Relaxed crystal structures

ErPt5 (P6/mmm), relaxed in r2SCAN:
{"group": "P6/mmm", "cell": {"a": 5.282, "c": 4.441}, "sites": [["Er", "1a", 0, 0, 0], ["Pt", "2c", "1/3", "2/3", 0], ["Pt", "3g", 0.5, 0, 0.5]]}

LaPt3Al2 (P6/mmm), relaxed in r2SCAN:
{"group": "P6/mmm", "cell": {"a": 5.642, "c": 3.949}, "sites": [["La", "1a", 0, 0, 0], ["Pt", "3g", 0.5, 0, 0.5], ["Al", "2c", "1/3", "2/3", 0]]}

LaPt3Ga2 (P6/mmm), relaxed in r2SCAN:
{"group": "P6/mmm", "cell": {"a": 5.632, "c": 3.997}, "sites": [["La", "1a", 0, 0, 0], ["Pt", "3g", 0.5, 0, 0.5], ["Ga", "2c", "1/3", "2/3", 0]]}
